Relaxed crystal structures

Sr2NiIrO6 (P21/c), relaxed in r2SCAN:
{"group": "P2_1/n", "cell": {"a": 5.575, "b": 5.533, "c": 7.831, "beta": 90.04}, "sites": [["Ir", "2a", 0, 0, 0], ["Ni", "2d", 0, 0, 0.5], ["Sr", "4e", 0.498, 0.0127, 0.2496], ["O", "4e", 0.5473, 0.4978, 0.2557], ["O", "4e", 0.2259, 0.2627, 0.0244], ["O", "4e", 0.7388, 0.227, 0.9754]]}

Sr2NiIrO6 (R-3), relaxed in r2SCAN:
{"group": "R-3", "cell": {"a": 5.577, "c": 13.436}, "sites": [["Ir", "3a", 0, 0, 0], ["Ni", "3b", 0, 0, 0.5], ["Sr", "6c", 0, 0, 0.2502], ["O", "18f", 0.1165, 0.3241, 0.0821]]}

La2NiIrO6 (P21/c), relaxed in r2SCAN:
{"group": "P2_1/n", "cell": {"a": 5.501, "b": 5.775, "c": 7.819, "beta": 90.66}, "sites": [["Ir", "2a", 0, 0, 0], ["Ni", "2d", 0, 0, 0.5], ["La", "4e", 0.4861, 0.0515, 0.2505], ["O", "4e", 0.584, 0.473, 0.2531], ["O", "4e", 0.1993, 0.2961, 0.0455], ["O", "4e", 0.7074, 0.2033, 0.958]]}
